Relaxed point defects in ZnO (Fm-3m)

Each is one defect in a periodic cell, named by the atoms that it adds and removes. Nearby atoms may have rearranged, and its site needn't be the most stable one. Unless it was free, the lattice is the bulk crystal's, which may come from another functional.

One interstitial O atom (O37Zn36, charge -2), loosely relaxed in r2SCAN:
73
Lattice="0 -4.2675 8.5349 8.5349 0 4.2675 -4.2675 8.5349 0" pbc="T T T"
O 0 4.395 2.017
Zn 2.112 0.033 2.143
Zn 0.009 2.117 2.114
O 2.256 2.146 2.081
Zn -2.125 4.266 2.141
O -2.136 6.391 2.126
Zn 0.001 6.43 2.109
O -0.022 -0.028 2.191
Zn 2.129 4.241 2.163
O 0.034 8.503 2.164
O 0.294 2.456 3.96
Zn -0.002 -0.039 4.243
O 2.097 -0.025 4.216
Zn 4.248 -0.003 4.238
Zn 2.187 2.162 4.229
O -2.153 4.25 4.235
O 2.248 4.341 4.221
O -0.008 6.367 4.232
O 6.371 0.007 4.3
O 4.26 2.135 4.275
Zn 6.407 2.134 4.276
Zn 0.016 4.326 4.255
Zn 4.287 4.308 4.27
O 6.385 4.262 4.272
Zn -2.134 6.391 4.271
Zn 2.131 6.404 4.264
O 4.195 6.448 4.378
O -1.048 1.047 5.351
O 4.151 -0.001 6.274
Zn 6.391 -0.021 6.34
O 2.087 6.289 6.328
O 2.234 -2.267 6.38
Zn -0.013 -2.18 6.414
Zn 4.299 -2.133 6.424
Zn 2.178 -0.015 6.388
Zn 4.275 2.124 6.398
O 6.373 2.148 6.417
Zn 0.038 2.163 6.391
O 2.136 2.152 6.405
O 0.027 4.214 6.377
Zn 2.14 4.25 6.36
Zn -2.116 4.287 6.406
O 4.273 4.26 6.405
Zn 4.229 6.396 6.417
O 0.331 -0.334 6.73
O -2.456 2.444 6.691
O 6.093 -0.292 8.212
O 4.214 -2.257 8.52
Zn 6.366 -2.188 8.505
Zn 2.122 -2.124 8.524
Zn 4.243 -0.013 8.55
Zn 2.143 2.13 8.532
Zn 6.389 2.134 8.528
O 0.024 2.184 8.491
O 4.283 2.162 8.517
Zn -4.239 4.233 8.528
Zn -0.033 4.258 8.513
O 2.145 4.274 8.532
Zn 4.267 4.259 8.541
O 4.272 6.397 8.515
Zn 0.016 0.013 8.578
O 2.264 0.02 8.635
Zn -2.161 2.172 8.585
O -0.018 -2.24 8.668
O -2.142 4.322 8.659
Zn 4.277 -2.113 10.633
O 6.351 -2.093 10.692
O 4.324 0.02 10.695
Zn 6.374 0.003 10.707
Zn 4.211 2.143 10.686
O 2.17 2.164 10.66
Zn 2.105 4.29 10.669
O 4.141 4.383 10.665

One interstitial O atom (O37Zn36), loosely relaxed in r2SCAN:
73
Lattice="0 -4.2675 8.5349 8.5349 0 4.2675 -4.2675 8.5349 0" pbc="T T T"
O 1.716 2.55 1.715
Zn 2.119 -0.156 2.129
O 0.006 0.02 2.143
Zn -2.165 4.286 2.131
O -0.094 4.364 2.122
O -2.173 6.397 2.14
Zn -0.001 6.401 2.134
Zn -0.155 2.134 2.151
O 2.55 1.718 2.551
Zn -0.002 4.272 4.249
O 2.144 4.265 4.248
Zn 0.022 0 4.268
Zn 4.269 0 4.269
O 6.419 -0.019 4.287
O 0.018 2.145 4.264
Zn 6.402 2.133 4.267
Zn 4.269 4.244 4.268
O -2.139 4.264 4.277
Zn -2.13 6.371 4.278
O 0.023 6.385 4.286
Zn 2.139 6.418 4.28
O 4.267 6.399 4.267
O 2.148 -0.093 4.368
Zn 2.13 2.148 4.423
O 4.366 2.121 4.364
O 2.128 -2.178 6.389
Zn -0.017 -2.131 6.368
O -0.017 0.022 6.383
Zn 2.135 0 6.401
O 4.288 -0.021 6.419
Zn 6.389 -0.009 6.407
O -2.144 2.14 6.393
Zn -0.013 2.139 6.418
Zn 4.283 2.131 6.432
O 6.395 2.141 6.443
O 2.138 2.178 6.412
Zn -2.13 4.247 6.395
O 0 4.267 6.402
Zn 2.13 4.289 6.409
O 4.266 4.279 6.407
Zn 0.012 6.396 6.387
O 2.144 6.396 6.411
Zn 4.251 6.395 6.397
Zn 2.139 -2.15 8.377
O -0.097 -2.122 8.437
O 2.121 0.093 8.435
Zn 0 -4.246 8.533
O 4.25 -2.145 8.54
Zn 6.41 -2.129 8.517
Zn -0.002 0 8.534
Zn 4.248 0.001 8.536
O 6.403 0 8.535
Zn -2.14 2.115 8.523
O 4.275 2.139 8.536
O -0.023 2.151 8.518
Zn 2.129 2.164 8.523
O 2.138 4.271 8.526
Zn 4.268 4.268 8.534
O 4.259 6.397 8.533
Zn 6.392 2.129 8.555
O -2.144 4.267 8.556
Zn 0.001 4.264 8.555
O 6.407 -2.138 10.627
Zn 4.423 -2.134 10.654
O 4.263 -0.02 10.66
Zn 6.416 0.009 10.663
Zn 2.149 0.156 10.673
O 2.173 2.14 10.662
Zn 4.285 2.139 10.673
O 0.095 4.17 10.682
Zn 2.165 4.252 10.672
O 4.268 4.256 10.661
O 6.384 0.017 12.783

One interstitial O atom (O73Zn72, charge -1, atomic moments summing to 0.9 μB), relaxed in r2SCAN:
145
Lattice="-8.5349 -6.4012 6.4012 -8.5349 -6.4012 -6.4012 8.5349 -6.4012 6.4012" pbc="T T T"
O -6.371 -8.511 -4.271
Zn -6.401 -6.389 -4.267
O -10.697 -8.537 -4.244
Zn -8.534 -8.517 -4.25
O -6.425 -6.392 -2.158
Zn -4.255 -6.366 -2.174
O -4.26 -4.205 -2.195
Zn -12.8 -10.658 -2.116
O -6.381 -10.664 -2.117
O -10.681 -10.641 -2.11
Zn -10.667 -8.535 -2.121
O -8.525 -8.53 -2.133
Zn -6.413 -8.532 -2.142
O -4.281 -8.542 -2.146
O -1.956 -8.564 -0.171
O -4.291 -6.222 -0.174
Zn -4.295 -8.562 -0.132
O -14.921 -12.779 0.028
Zn -12.804 -12.785 0.012
Zn -8.542 -12.8 0.002
O -2.153 -12.787 0.005
O -12.802 -10.659 0.012
Zn -10.662 -10.673 -0.007
O -8.548 -10.667 -0.031
Zn -6.415 -10.681 0.035
O -4.268 -10.675 -0.003
Zn -2.121 -10.638 -0.012
O -10.665 -8.531 0.005
Zn -8.546 -8.534 -0.016
O -6.405 -8.531 -0.005
O -8.519 -6.406 0.005
Zn -6.367 -6.385 -0.015
Zn -4.253 -4.223 -0.034
O -2.114 -4.243 -0.012
Zn -2.135 -2.126 0.006
Zn -2.181 -6.452 0.05
O -0.058 -2.108 0.065
O -3.703 -7.969 1.568
O -8.596 -12.868 2.109
O -12.788 -12.794 2.142
Zn -10.672 -12.809 2.128
Zn -6.439 -12.846 2.145
O -4.254 -12.819 2.125
Zn -2.12 -12.812 2.137
O -0.008 -12.803 2.139
O -6.577 -10.845 2.108
Zn -4.241 -10.804 2.112
Zn -12.799 -10.653 2.127
O -10.657 -10.658 2.118
Zn -8.579 -10.7 2.143
O -2.129 -10.677 2.138
Zn 0.012 -10.687 2.135
O 2.131 -10.665 2.14
Zn -10.672 -8.531 2.13
O -8.546 -8.52 2.118
Zn -6.534 -8.508 2.11
Zn 2.136 -8.538 2.138
O -6.405 -6.393 2.13
Zn 0.044 -6.369 2.125
O 2.122 -6.411 2.149
O -4.281 -4.251 2.143
Zn 2.137 -4.261 2.139
Zn -2.096 -4.224 2.123
Zn -2.001 -8.561 2.157
O 0.012 -8.55 2.15
Zn -4.294 -6.266 2.156
O -1.958 -6.225 2.16
O 0.061 -4.202 2.159
O -4.833 -9.101 2.701
O -8.477 -14.962 4.203
Zn -10.633 -14.926 4.227
O -10.651 -12.791 4.249
Zn -6.353 -10.616 4.218
Zn -2.12 -6.389 4.233
Zn -8.53 -17.068 4.271
Zn -6.399 -14.943 4.262
O -4.281 -14.93 4.278
Zn -8.535 -12.795 4.276
O -6.421 -12.826 4.28
Zn -4.281 -12.847 4.302
O -2.108 -12.829 4.277
Zn 0.001 -12.791 4.28
Zn -10.666 -10.681 4.28
O -8.552 -10.677 4.276
Zn -2.168 -10.684 4.283
O -0.016 -10.664 4.263
Zn 2.137 -10.665 4.266
O -10.657 -8.517 4.256
Zn -8.579 -8.542 4.299
O -2.13 -8.538 4.273
Zn 0.011 -8.535 4.285
O 2.13 -8.538 4.263
Zn 4.271 -8.526 4.251
Zn -6.414 -6.432 4.28
O -4.267 -6.395 4.271
O 0.013 -6.402 4.299
Zn 2.127 -6.397 4.275
O 4.267 -6.411 4.256
Zn 0.007 -4.27 4.266
Zn 4.269 -4.284 4.257
O -4.244 -10.848 4.443
O -6.58 -8.505 4.439
Zn -4.239 -8.508 4.4
O -8.521 -17.104 6.405
Zn -6.407 -17.078 6.399
O -6.413 -14.954 6.413
Zn -8.491 -14.929 6.37
Zn -4.271 -14.944 6.419
O -8.517 -12.794 6.393
Zn -6.404 -12.79 6.389
Zn -2.137 -12.806 6.404
Zn -8.534 -10.676 6.394
O -6.419 -10.679 6.421
Zn -4.28 -10.703 6.443
O -2.11 -10.677 6.426
Zn -0.001 -10.679 6.39
O 2.108 -10.642 6.392
Zn -6.437 -8.544 6.442
O -4.254 -8.528 6.414
Zn -2.122 -8.538 6.411
O -0.011 -8.539 6.401
Zn 2.131 -8.534 6.389
O 4.281 -8.54 6.391
O -2.154 -6.406 6.385
O 2.146 -6.429 6.378
Zn 4.265 -6.412 6.384
Zn 8.53 -6.403 6.398
O -4.274 -12.864 6.464
O -4.267 -14.936 8.535
Zn -4.271 -12.818 8.542
O -2.131 -12.806 8.53
Zn -0.012 -12.785 8.534
O -4.281 -10.677 8.527
Zn -2.134 -10.681 8.535
O 0.008 -10.668 8.53
Zn 2.12 -10.659 8.531
O -2.164 -8.558 8.539
Zn -0.002 -8.553 8.518
Zn -4.268 -8.535 8.535
O 2.161 -8.532 8.512
Zn 4.267 -8.535 8.535
O -2.148 -10.691 10.642
Zn -2.128 -12.794 10.672
O -0.014 -12.768 10.666
O 2.153 -10.684 10.665
